Relaxed crystal structures

K2ZnSiS4 (Fddd), relaxed in HSE06:
{"group": "Fddd", "origin": 1, "cell": {"a": 5.727, "b": 13.197, "c": 23.322}, "sites": [["Si", "8a", 0, 0, 0], ["Zn", "8b", 0, 0, 0.5], ["K", "16g", 0, 0, 0.3182], ["S", "32h", 0.222, 0.0941, 0.0506]]}

K2ZnSiS4 (C2/c), relaxed in HSE06:
{"group": "C2/c", "cell": {"a": 13.321, "b": 5.844, "c": 12.921, "beta": 121.25}, "sites": [["Si", "4e", 0, 0.6337, 0.25], ["Zn", "4e", 0, 0.1325, 0.25], ["K", "8f", 0.6719, 1.1571, 0.6111], ["S", "8f", 0.0488, -0.1472, 0.1513], ["S", "8f", 0.858, 0.414, 0.1349]]}

K2ZnGeS4 (C2/c), relaxed in HSE06:
{"group": "C2/c", "cell": {"a": 13.538, "b": 5.966, "c": 12.987, "beta": 122.17}, "sites": [["Ge", "4e", 0, 0.6392, 0.25], ["Zn", "4e", 0, 0.1381, 0.25], ["K", "8f", 0.6729, 0.1671, 0.612], ["S", "8f", 0.0488, 0.8679, 0.1495], ["S", "8f", 0.8548, 0.4104, 0.1309]]}

K4ZnSeS2 (P-1), relaxed in HSE06:
{"group": "P-1", "cell": {"a": 8.657, "b": 7.871, "c": 8.97, "alpha": 97.24, "beta": 51.79, "gamma": 89.8}, "sites": [["Zn", "2i", 0.1907, 0.8681, 0.9457], ["S", "2i", 0.116, 0.1835, 0.998], ["S", "2i", 0.4657, 0.7429, 0.6356], ["Se", "2i", 0.2128, 0.7712, 0.1934], ["K", "2i", 0.2201, 0.9909, 0.5926], ["K", "2i", 0.8686, 0.5271, 0.2791], ["K", "2i", 0.6863, 0.8286, 0.8071], ["K", "2i", 0.5342, 0.5903, 0.2116]]}

K4ZnSeS2 (P21/c), relaxed in HSE06:
{"group": "P2_1/c", "cell": {"a": 8.63, "b": 7.96, "c": 15.712, "beta": 115.79}, "sites": [["Zn", "4e", 0.1389, 0.879, 0.9731], ["S", "4e", 0.1278, 0.1757, 1.0175], ["S", "4e", 0.1002, 0.828, 0.818], ["Se", "4e", 0.4132, 0.7336, 0.096], ["K", "4e", 0.8322, 0.0955, 0.8168], ["K", "4e", 0.2251, 0.3924, 0.2046], ["K", "4e", 0.4908, 0.8621, 0.9131], ["K", "4e", 0.7731, 0.542, 0.0841]]}

K4ZnSeS2 (P-1), relaxed in HSE06:
{"group": "P-1", "cell": {"a": 8.513, "b": 7.808, "c": 9.052, "alpha": 91.05, "beta": 57.95, "gamma": 91.61}, "sites": [["Zn", "2i", 0.169, 0.8803, 0.9768], ["S", "2i", 0.1382, 0.1902, 0.9599], ["Se", "2i", 0.4034, 0.7432, 0.6902], ["S", "2i", 0.2081, 0.8115, 0.2111], ["K", "2i", 0.193, 1.0255, 0.6005], ["K", "2i", 0.9603, 0.5067, 0.2131], ["K", "2i", 0.6214, 0.817, 0.877], ["K", "2i", 0.4774, 0.6526, 0.3094]]}

K4ZnOS2 (P21/c), relaxed in HSE06:
{"group": "P2_1/c", "cell": {"a": 8.114, "b": 7.214, "c": 15.033, "beta": 116.29}, "sites": [["Zn", "4e", 0.1178, 0.8872, 0.9784], ["O", "4e", 0.1331, 0.1476, 0.0307], ["S", "4e", 0.1089, 0.833, 0.822], ["S", "4e", 0.407, 0.7071, 0.1015], ["K", "4e", 0.7725, 0.0608, 0.7938], ["K", "4e", 0.2384, 0.3935, 0.1953], ["K", "4e", 0.5193, 0.8457, 0.9268], ["K", "4e", 0.8172, 0.5894, 0.0846]]}

K4ZnSeS2 (P21), relaxed in HSE06:
{"group": "P2_1", "cell": {"a": 7.405, "b": 7.209, "c": 9.975, "beta": 64.72}, "sites": [["Zn", "2a", 0.9333, 0.25, 0.1515], ["S", "2a", 0.8343, -0.0052, 0.0076], ["S", "2a", 0.6281, 0.3936, 0.312], ["Se", "2a", 0.1155, 0.0781, 0.2748], ["K", "2a", 0.8781, 0.7368, 0.2279], ["K", "2a", 0.5567, 0.3349, 0.0259], ["K", "2a", 0.4718, 1.0013, 0.3615], ["K", "2a", 0.179, 0.4862, 0.3817]]}

K4ZnSeS2 (P-1), relaxed in HSE06:
{"group": "P-1", "cell": {"a": 9.154, "b": 8.658, "c": 7.423, "alpha": 111.21, "beta": 75.85, "gamma": 70.05}, "sites": [["Zn", "2i", 0.1572, 0.0268, -0.0927], ["S", "2i", 0.3818, 0.8158, 0.558], ["S", "2i", 0.1232, -0.1509, 0.0925], ["Se", "2i", 0.198, 0.2959, 0.1395], ["K", "2i", 0.1916, 0.4442, 0.787], ["K", "2i", 0.4947, 0.4014, 1.2221], ["K", "2i", 0.0659, 0.764, 0.4958], ["K", "2i", 0.4184, 0.9828, 0.2569]]}
